Relaxed structures from a DFT study of gaseous SiMe3Br; name: bromotrimethylsilane

They can include metastable forms and fragments. An ion may have rearranged or come apart. Learned potentials proposed many of the starting structures.

The cation of SiMe3Br (1 Br, 3 C, 9 H and 1 Si atoms, charge +1, doublet), relaxed in ωB97X-D3(BJ):
14
pbc="F F F"
Si 0.359 -0.37 -0.005
C 0.163 -0.169 1.807
H -0.505 -0.927 2.239
H 1.159 -0.285 2.269
H -0.21 0.839 2.05
C 1.235 0.903 -0.992
H 0.866 1.911 -0.747
H 1.142 0.726 -2.073
H 2.306 0.857 -0.728
C -1.65 -0.302 -0.746
H -2.199 -1.065 -0.184
H -1.752 0.739 -0.394
H -1.577 -0.447 -1.829
Br 0.662 -2.409 -0.669

The anion of SiMe3Br (1 Br, 3 C, 9 H and 1 Si atoms, charge -1, doublet), relaxed in ωB97X-D3(BJ):
14
pbc="F F F"
Si -0.227 0.593 0.617
C 0.441 -0.933 1.48
H -0.314 -1.397 2.136
H 0.714 -1.651 0.684
H 1.336 -0.706 2.08
C 1.088 1.357 -0.48
H 0.72 2.26 -0.994
H 1.349 0.594 -1.238
H 1.994 1.621 0.089
C -1.755 0.167 -0.385
H -2.544 -0.279 0.241
H -2.169 1.051 -0.896
H -1.438 -0.572 -1.145
Br 0.806 -2.103 -2.19
